Relaxed surfaces of SrBiSe2F (Pmn21)

Miller indices refer to the conventional cell with roughly a = 4.1 Å, b = 14.5 Å, c = 4.2 Å. A slab's termination, or an adsorbate's site, needn't be the most stable one. Unless it was free, the lattice is the bulk crystal's, which may come from another functional.

A (010) slab (2 Bi, 2 F, 4 Se and 2 Sr atoms), relaxed in r2SCAN+rVV10:
10
Lattice="4.1434 0 0 0 4.1578 0 0 0 26.8739" pbc="T T F"
Se 0 2.949 7.69
Bi 2.072 1.092 8.155
Se 2.072 1.054 10.759
Sr 0 3.132 12.046
F 0 1.056 13.436
F 2.072 3.135 13.438
Sr 2.072 1.054 14.828
Se 0 3.133 16.115
Bi 0 3.171 18.719
Se 2.072 0.87 19.184
